Relaxed point defects in YInN2 (Pna21)

Each is one defect in a periodic cell, named by the atoms that it adds and removes. Nearby atoms may have rearranged, and its site needn't be the most stable one. Unless it was free, the lattice is the bulk crystal's, which may come from another functional.

Y in place of one N atom (In16N31Y17, charge -3, atomic moments summing to 0.6 μB), loosely relaxed in r2SCAN:
64
Lattice="0 0 11.1086 -6.4491 -7.4549 5.5543 6.4491 -7.4549 5.5543" pbc="T T T"
N 0.436 -2.853 2.244
Y -0.571 -0.906 2.8
N -3.744 -6.488 4.998
N -0.248 -4.678 5.01
N -0.346 -0.896 5.091
Y 3.395 -4.971 5.385
Y -2.467 -4.702 5.613
In 0.546 -2.781 5.628
Y 0.566 -6.6 5.744
N 3.661 -4.744 7.638
N 3.746 -8.303 7.721
N -2.997 -8.301 7.782
N 0.502 -2.841 7.798
N -2.537 -4.622 7.933
N 0.563 -6.618 8.008
Y 2.707 -10.289 8.107
Y -0.745 -8.462 8.186
In -3.851 -6.363 8.291
Y -3.88 -10.24 8.392
In 2.74 -6.558 8.401
In -0.411 -4.697 8.448
Y -0.476 -0.896 8.412
N 3.488 -10.213 10.237
N -0.977 -12.232 10.434
N -1.056 -8.26 10.381
N -3.88 -6.309 10.457
N 2.81 -6.663 10.571
N -0.227 -4.706 10.603
N -3.701 -10.201 10.687
N -0.425 -0.861 10.679
Y 0.572 -6.812 11.008
In -3.083 -8.104 11.065
Y -2.419 -4.767 11.112
Y 0.532 -13.69 11.183
In 3.985 -8.37 11.159
Y 3.655 -4.687 11.181
In 0.534 -2.776 11.171
In 1.591 -10.301 11.279
Y -1.158 -10.196 11.437
N -2.682 -8.391 13.231
N 3.833 -8.414 13.35
N 0.49 -6.585 13.309
N -2.56 -4.789 13.352
N 3.613 -4.736 13.449
N 0.449 -13.866 13.453
Y -3.764 -10.287 13.845
In 2.608 -6.687 13.793
In -0.553 -11.878 13.939
In -0.462 -4.731 13.931
In -3.714 -6.515 13.951
Y 2.72 -10.213 14.146
Y -0.559 -8.366 14.159
N 2.553 -6.929 15.949
N -0.703 -12.055 16.149
N -3.824 -10.222 16.12
N 2.946 -10.334 16.42
N -0.783 -8.26 16.408
In 0.526 -10.223 16.51
Y 0.491 -13.804 16.698
In -2.921 -8.356 16.729
In 3.891 -8.419 16.698
N 0.436 -10.323 18.734
N 0.589 -13.893 18.986
In -0.61 -12.084 19.439

In in place of one N atom (In17N31Y16, charge +2), loosely relaxed in r2SCAN:
64
Lattice="0 0 11.1086 -6.4491 -7.4549 5.5543 6.4491 -7.4549 5.5543" pbc="T T T"
N 0.359 -2.711 2.253
Y -0.652 -0.817 2.842
N 2.769 -6.589 5.044
N -0.482 -4.593 4.954
N -0.585 -0.863 5.152
Y 0.556 -6.548 5.449
Y 3.837 -4.679 5.53
In 0.533 -2.792 5.507
Y -2.604 -4.69 5.645
N -2.674 -8.366 7.736
N 0.531 -6.566 7.748
N 0.429 -2.84 7.662
N 0.494 -10.33 7.845
N 3.714 -8.334 7.77
N 3.424 -4.596 7.805
N -2.489 -4.592 7.996
Y -0.768 -1.065 8.053
Y 2.711 -10.307 8.24
Y -3.869 -10.19 8.302
In -3.474 -6.515 8.333
In 2.615 -6.541 8.323
Y -0.543 -8.417 8.381
In -0.354 -4.69 8.359
N -0.629 -1.031 10.394
N -3.799 -10.254 10.541
N 2.688 -10.295 10.548
N -3.692 -6.605 10.488
N 2.743 -6.571 10.503
N -0.326 -4.638 10.541
N -0.301 -12.219 10.628
N -0.552 -8.442 10.688
Y -2.54 -4.66 10.926
In 0.574 -10.249 11.013
In -2.726 -8.468 11.092
In 3.653 -8.415 11.062
Y 0.612 -6.543 11.176
In 0.45 -2.743 11.175
Y 3.643 -4.684 11.327
In 0.752 -12.794 12.706
N -2.707 -8.414 13.245
N 3.491 -8.386 13.238
N -2.557 -4.67 13.19
N 0.406 -10.615 13.293
N 0.549 -6.529 13.467
N 3.766 -4.686 13.599
Y -0.556 -8.531 13.774
In -3.443 -6.502 13.753
Y 2.59 -10.281 13.944
In -0.504 -4.643 13.898
Y -3.947 -10.158 13.977
In 2.671 -6.555 13.997
In -1.142 -12.094 14.315
Y -5.685 -6.746 15.811
N -3.461 -6.604 15.914
N -0.54 -8.491 16.051
N 2.632 -10.242 16.219
N -3.843 -10.216 16.302
N -0.623 -12.024 16.4
Y 0.617 -13.91 16.745
In -2.625 -8.435 16.662
In 3.77 -8.408 16.684
In 0.516 -10.218 16.756
N 0.631 -14.018 19.062
In -0.537 -12.118 19.416

In in place of one N atom (In17N31Y16, charge +4), loosely relaxed in r2SCAN:
64
Lattice="0 0 11.1086 -6.4491 -7.4549 5.5543 6.4491 -7.4549 5.5543" pbc="T T T"
Y -0.503 -0.995 2.41
N -0.553 -0.708 4.812
N -0.431 -4.516 4.923
N 2.735 -6.608 5.013
N -3.558 -6.476 5.023
Y 0.545 -6.489 5.425
Y 3.797 -4.671 5.357
In 0.467 -2.665 5.528
Y -2.57 -4.559 5.576
N 3.728 -8.287 7.737
N -2.875 -8.249 7.73
N 0.537 -6.428 7.71
N 4.04 -4.694 7.748
N 0.441 -2.749 7.702
N 0.449 -10.231 7.929
N -2.664 -4.563 7.9
In 2.613 -6.498 8.118
Y 2.731 -10.236 8.191
Y -0.689 -8.245 8.208
In -3.836 -6.412 8.346
In -0.485 -4.6 8.302
Y -3.855 -10.114 8.508
Y -0.65 -0.99 8.494
N 3.046 -6.375 10.344
N 2.724 -10.137 10.514
In 0.6 -10.047 10.468
N -0.548 -8.263 10.531
N -3.68 -6.545 10.504
N -0.352 -4.641 10.468
N -0.383 -11.951 10.637
N -3.794 -10.171 10.789
N -0.562 -0.973 10.79
Y 0.685 -13.959 10.891
In 3.813 -8.329 11.05
Y 0.746 -6.473 11.031
Y -2.558 -4.669 10.981
In -2.661 -8.321 11.127
In 0.61 -2.828 11.08
Y -5.69 -6.609 11.435
Y 3.712 -4.468 11.43
In -0.198 -11.563 12.9
N 0.433 -13.709 13.301
N -2.713 -8.281 13.309
N 3.671 -8.332 13.251
N -2.591 -4.665 13.272
N 0.555 -2.919 13.251
N 0.592 -6.542 13.352
Y -3.778 -10.246 13.732
N 3.756 -4.598 13.731
Y -0.614 -8.371 13.826
Y 2.628 -10.202 13.875
In -0.486 -4.677 13.854
In 2.697 -6.534 13.954
In -3.6 -6.44 13.975
In -1.253 -13.321 14.845
N -3.758 -10.177 16.034
N 2.589 -10.247 16.148
N -0.575 -8.47 16.116
N -0.518 -12.21 16.586
In 0.477 -10.272 16.74
In -2.726 -8.378 16.653
In 3.698 -8.423 16.679
N 0.614 -14.022 19.309
In -0.508 -12.146 19.417

In in place of one N atom (In17N31Y16, charge +6), loosely relaxed in r2SCAN:
64
Lattice="0 0 11.1086 -6.4491 -7.4549 5.5543 6.4491 -7.4549 5.5543" pbc="T T T"
N 0.388 -2.777 2.192
Y -0.628 -0.988 2.925
N -0.161 -4.658 4.9
N 2.881 -6.61 5.003
N -3.741 -6.449 5.09
Y -2.312 -4.615 5.117
N -0.597 -0.954 5.207
Y 0.717 -6.586 5.549
Y 3.859 -4.677 5.54
In 0.638 -2.805 5.556
N -2.831 -4.61 7.624
N -2.874 -8.299 7.746
N 0.453 -2.935 7.698
N 0.584 -6.528 7.838
N 3.732 -4.666 7.832
N 0.36 -10.293 7.876
N 3.752 -8.328 7.854
Y -0.741 -1.129 8.072
Y 2.584 -10.222 8.219
Y -0.665 -8.344 8.226
Y -3.853 -10.246 8.302
In -0.476 -4.707 8.319
In 2.704 -6.522 8.399
In -3.357 -6.465 8.528
N -0.684 -1.137 10.407
N -0.732 -8.243 10.531
N -0.547 -4.616 10.48
N 2.505 -10.373 10.568
N -3.724 -10.225 10.583
N 2.771 -6.607 10.552
N -3.745 -6.521 10.595
N -0.264 -12.109 10.71
In 0.338 -9.964 10.828
Y 0.59 -6.48 11.045
In 3.6 -8.481 11.143
In 0.463 -2.807 11.109
In -2.791 -8.405 11.184
Y 3.767 -4.711 11.186
Y -2.583 -4.69 11.338
In 1.667 -12.015 11.996
N 0.569 -10.423 13.191
N 3.525 -8.452 13.298
N 0.623 -6.572 13.342
N -2.751 -8.34 13.369
N 3.806 -4.711 13.479
N -2.542 -4.661 13.665
Y -3.886 -10.232 13.944
Y -0.555 -8.396 13.859
In 2.735 -6.566 13.94
In -3.643 -6.505 13.939
In -0.301 -4.717 13.853
In -0.798 -11.791 14.077
Y 2.641 -10.211 14.215
N -0.463 -12.112 16.124
N -3.823 -10.244 16.244
N -0.604 -8.434 16.17
N 2.627 -10.284 16.513
In -2.758 -8.382 16.685
Y 0.581 -13.966 16.841
In 0.452 -10.234 16.795
In 3.793 -8.411 16.781
N 0.566 -14.023 19.163
In -0.56 -12.114 19.489
Y 0.498 -14.221 21.48

In in place of one N atom (In17N31Y16, charge -2), loosely relaxed in r2SCAN:
64
Lattice="0 0 11.1086 -6.4491 -7.4549 5.5543 6.4491 -7.4549 5.5543" pbc="T T T"
N 0.412 -2.944 2.218
Y -0.946 -1.477 3.152
N 2.842 -6.501 5.019
N -0.474 -4.623 4.979
N -0.667 -1.063 5.379
Y 0.652 -6.49 5.546
Y -2.634 -4.724 5.636
In 0.637 -2.881 5.597
Y 3.914 -4.643 5.666
N 0.441 -10.288 7.711
N 3.523 -8.445 7.73
N 0.565 -2.873 7.725
N -2.564 -8.301 7.787
N 0.649 -6.479 7.81
N -2.456 -4.578 7.943
Y -0.701 -1.033 7.93
N 3.646 -4.548 7.999
Y -3.847 -10.134 8.213
Y 2.536 -10.358 8.326
Y -0.466 -8.371 8.341
In 2.774 -6.523 8.337
In -0.353 -4.654 8.407
In -3.487 -6.454 8.486
N -0.682 -1.073 10.204
N -0.501 -12.027 10.292
N -3.733 -10.264 10.514
N 2.763 -6.608 10.513
N 2.611 -10.331 10.632
N -0.512 -8.407 10.624
N -0.308 -4.585 10.575
N -3.54 -6.518 10.731
Y -2.512 -4.551 11.013
Y 3.737 -4.631 11.028
In 0.46 -10.313 11.134
In -2.649 -8.453 11.088
Y 0.625 -6.52 11.146
In 3.556 -8.452 11.193
In 0.456 -2.618 11.178
In 0.512 -14.242 13.2
N -2.734 -8.357 13.24
N 0.359 -10.226 13.303
N 3.476 -8.362 13.326
N -2.601 -4.625 13.278
N 3.684 -4.648 13.279
N 0.596 -6.519 13.422
In -3.654 -6.48 13.626
Y 2.536 -10.3 13.883
Y -0.613 -8.349 13.896
In -0.523 -4.756 13.904
In -0.629 -12.024 14.032
Y -3.847 -10.112 14.026
In 2.719 -6.462 13.953
N -3.592 -6.524 15.828
N 2.627 -10.192 16.132
N -0.561 -8.331 16.173
N -0.503 -11.988 16.286
N -3.82 -10.108 16.324
Y 0.62 -13.963 16.46
In 0.523 -10.149 16.675
In 3.814 -8.382 16.66
In -2.708 -8.265 16.731
N 0.537 -14.009 18.912
In -0.631 -12.079 19.215
Y 0.588 -14.002 21.446

In in place of one N atom (In17N31Y16, charge +3, atomic moments summing to 0.6 μB), loosely relaxed in r2SCAN:
64
Lattice="0 0 11.1086 -6.4491 -7.4549 5.5543 6.4491 -7.4549 5.5543" pbc="T T T"
N 0.36 -2.732 2.236
Y -0.628 -0.85 2.825
N -0.47 -4.608 4.95
N 2.77 -6.596 5.037
N -0.571 -0.866 5.133
Y 0.566 -6.553 5.465
Y 3.837 -4.68 5.478
In 0.526 -2.8 5.502
Y -2.599 -4.675 5.594
N -2.712 -8.374 7.726
N 0.409 -2.878 7.657
N 3.737 -8.321 7.772
N 0.539 -6.57 7.765
N 3.518 -4.621 7.763
N 0.487 -10.322 7.855
N -2.572 -4.612 7.944
Y -0.761 -1.079 8.059
Y 2.711 -10.285 8.242
Y -3.873 -10.21 8.308
In 2.635 -6.534 8.324
In -0.406 -4.711 8.349
Y -0.568 -8.415 8.373
In -3.464 -6.54 8.383
N -0.635 -1.064 10.393
N -3.805 -10.251 10.55
N 2.678 -10.273 10.544
N -3.689 -6.614 10.517
N 2.753 -6.559 10.498
N -0.373 -4.645 10.522
N -0.283 -12.212 10.651
N -0.569 -8.429 10.681
In 0.571 -10.213 10.981
Y -2.56 -4.667 10.988
In -2.729 -8.477 11.119
In 3.667 -8.405 11.053
Y 0.611 -6.533 11.148
In 0.456 -2.774 11.156
Y 3.675 -4.707 11.341
In 0.767 -12.732 12.68
N 3.507 -8.381 13.229
N -2.575 -4.678 13.248
N 0.422 -10.59 13.281
N -2.722 -8.421 13.28
N 0.56 -6.519 13.442
N 3.79 -4.691 13.617
Y -0.554 -8.485 13.771
In -3.474 -6.51 13.789
Y -3.958 -10.193 13.947
In -0.5 -4.655 13.898
Y 2.601 -10.252 13.968
In 2.675 -6.56 13.992
In -1.123 -11.87 14.328
Y -5.724 -6.77 15.821
N -3.511 -6.61 15.97
N -0.549 -8.493 16.05
N 2.638 -10.243 16.243
N -3.831 -10.259 16.27
N -0.58 -12.034 16.356
In -2.643 -8.454 16.65
In 3.774 -8.407 16.692
Y 0.627 -13.928 16.762
In 0.529 -10.203 16.774
N 0.626 -14.025 19.077
In -0.515 -12.118 19.439

In in place of one N atom (In17N31Y16, charge +1, atomic moments summing to 0.6 μB), loosely relaxed in r2SCAN:
64
Lattice="0 0 11.1086 -6.4491 -7.4549 5.5543 6.4491 -7.4549 5.5543" pbc="T T T"
N 0.358 -2.706 2.247
Y -0.644 -0.798 2.826
N 2.774 -6.58 5.025
N -0.487 -4.598 4.964
N -0.588 -0.865 5.151
Y 0.567 -6.542 5.458
Y 3.843 -4.672 5.547
In 0.53 -2.791 5.506
Y -2.628 -4.735 5.646
N 0.438 -2.833 7.661
N 0.512 -10.306 7.795
N -2.65 -8.352 7.759
N 3.71 -8.339 7.756
N 0.544 -6.563 7.757
N 3.425 -4.583 7.843
N -2.466 -4.626 7.991
Y -0.748 -1.03 8.009
Y 2.7 -10.3 8.272
Y -3.865 -10.178 8.29
In 2.625 -6.545 8.326
Y -0.523 -8.424 8.394
In -0.348 -4.683 8.362
In -3.46 -6.531 8.484
N -0.636 -1.031 10.345
N -0.415 -12.149 10.443
N -3.8 -10.253 10.538
N 2.731 -6.602 10.503
N -0.293 -4.626 10.549
N 2.677 -10.322 10.574
N -0.519 -8.474 10.704
N -3.579 -6.6 10.662
In 0.55 -10.331 11.041
Y -2.5 -4.631 10.985
In -2.678 -8.508 11.132
In 3.65 -8.439 11.067
Y 0.605 -6.558 11.182
In 0.456 -2.711 11.168
Y 3.621 -4.682 11.279
In 0.757 -12.979 12.867
N 3.486 -8.405 13.244
N -2.559 -4.656 13.239
N 0.403 -10.648 13.299
N -2.68 -8.428 13.283
N 0.545 -6.529 13.467
N 3.706 -4.683 13.517
In -3.487 -6.511 13.707
Y -0.536 -8.537 13.79
Y 2.592 -10.332 13.924
In -0.499 -4.641 13.909
Y -3.949 -10.141 14
In 2.674 -6.557 13.977
In -1.124 -12.064 14.317
Y -5.759 -6.675 15.784
N -3.517 -6.607 15.876
N -0.549 -8.463 16.06
N 2.646 -10.243 16.19
N -3.841 -10.185 16.317
N -0.635 -11.99 16.407
Y 0.641 -13.891 16.666
In 0.53 -10.193 16.733
In -2.643 -8.391 16.676
In 3.775 -8.403 16.663
N 0.606 -14 18.971
In -0.581 -12.083 19.336

In in place of one N atom (In17N31Y16, charge +5, atomic moments summing to 0.6 μB), loosely relaxed in r2SCAN:
64
Lattice="0 0 11.1086 -6.4491 -7.4549 5.5543 6.4491 -7.4549 5.5543" pbc="T T T"
N 0.389 -2.767 2.192
Y -0.612 -0.951 2.907
N -0.191 -4.649 4.904
N 2.875 -6.598 5.001
N -3.737 -6.469 5.061
Y -2.352 -4.627 5.144
N -0.589 -0.95 5.199
Y 0.707 -6.572 5.55
Y 3.866 -4.67 5.549
In 0.633 -2.806 5.556
N -2.807 -4.619 7.652
N 0.467 -2.941 7.702
N -2.862 -8.304 7.752
N 3.755 -8.321 7.844
N 0.581 -6.519 7.837
N 3.756 -4.667 7.842
N 0.369 -10.275 7.865
Y -0.723 -1.122 8.057
Y 2.589 -10.216 8.229
Y -0.668 -8.332 8.25
Y -3.851 -10.244 8.297
In -0.51 -4.706 8.32
In 2.704 -6.513 8.39
In -3.494 -6.488 8.511
N -0.687 -1.137 10.386
N 2.775 -6.607 10.546
N -0.533 -4.617 10.491
N 2.513 -10.384 10.585
N -3.725 -10.225 10.58
N -0.708 -8.258 10.551
N -3.727 -6.524 10.617
N -0.28 -12.097 10.672
In 0.364 -9.984 10.867
In 3.611 -8.484 11.132
Y 0.594 -6.482 11.057
In 0.464 -2.801 11.106
In -2.777 -8.405 11.181
Y 3.773 -4.702 11.173
Y -2.584 -4.682 11.319
In 1.607 -12.104 12.091
N 0.561 -10.414 13.21
N 3.541 -8.432 13.287
N -2.749 -8.346 13.364
N 0.616 -6.567 13.354
N 3.804 -4.702 13.462
N -2.554 -4.656 13.646
Y -3.866 -10.242 13.944
Y -0.56 -8.413 13.869
In 2.736 -6.553 13.935
In -3.644 -6.509 13.923
In -0.321 -4.706 13.857
In -0.72 -11.937 14.065
Y 2.65 -10.202 14.184
N -0.464 -12.087 16.158
N -3.825 -10.24 16.243
N -0.606 -8.415 16.173
N 2.629 -10.273 16.485
In -2.758 -8.378 16.691
Y 0.585 -13.956 16.824
In 0.453 -10.216 16.787
In 3.793 -8.405 16.771
N 0.565 -14.016 19.149
In -0.557 -12.098 19.482
Y 0.494 -14.215 21.49

In in place of one N atom (In17N31Y16, charge -1, atomic moments summing to 0.6 μB), loosely relaxed in r2SCAN:
64
Lattice="0 0 11.1086 -6.4491 -7.4549 5.5543 6.4491 -7.4549 5.5543" pbc="T T T"
Y -0.996 -1.603 3.177
N 2.843 -6.509 5.021
N -0.449 -4.59 4.954
N -0.64 -1.026 5.383
Y 0.649 -6.488 5.532
Y -2.607 -4.677 5.597
In 0.657 -2.864 5.618
Y 3.88 -4.624 5.653
N 0.392 -10.294 7.696
N 3.529 -8.461 7.732
N 0.55 -2.869 7.744
N -2.581 -8.294 7.779
N 0.65 -6.483 7.795
N -2.467 -4.571 7.9
N 3.64 -4.551 7.975
Y -0.699 -1.036 7.966
Y -3.848 -10.138 8.2
Y 2.494 -10.362 8.283
Y -0.483 -8.362 8.338
In 2.776 -6.532 8.327
In -3.489 -6.436 8.441
In -0.364 -4.669 8.391
N -0.655 -1.03 10.26
N -0.493 -12.026 10.358
N -3.738 -10.237 10.505
N 2.776 -6.596 10.502
N 2.631 -10.292 10.583
N -0.517 -8.393 10.623
N -0.331 -4.594 10.558
N -3.567 -6.522 10.673
Y -2.524 -4.577 11.033
Y 3.756 -4.633 11.025
In 0.479 -10.279 11.12
In -2.655 -8.43 11.085
Y 0.635 -6.515 11.129
In 3.565 -8.426 11.202
In 0.462 -2.651 11.153
N -2.744 -8.339 13.245
In 0.46 -14.312 13.279
N 0.386 -10.23 13.286
N 3.498 -8.369 13.336
N 3.695 -4.654 13.286
N -2.591 -4.625 13.307
N 0.416 -2.961 13.297
N 0.617 -6.538 13.408
In -3.636 -6.474 13.704
Y 2.547 -10.297 13.903
Y -0.606 -8.358 13.872
In -0.492 -4.783 13.883
In -0.634 -12.003 13.979
Y -3.845 -10.115 14.023
In 2.729 -6.468 13.956
N -3.608 -6.516 15.904
N -0.557 -8.335 16.149
N -0.491 -12.009 16.207
N 2.627 -10.211 16.16
N -3.813 -10.114 16.318
Y 0.618 -13.964 16.53
In 0.502 -10.164 16.659
In 3.803 -8.389 16.667
In -2.685 -8.281 16.726
N 0.554 -13.973 18.968
In -0.649 -12.07 19.285
Y 0.581 -14 21.472
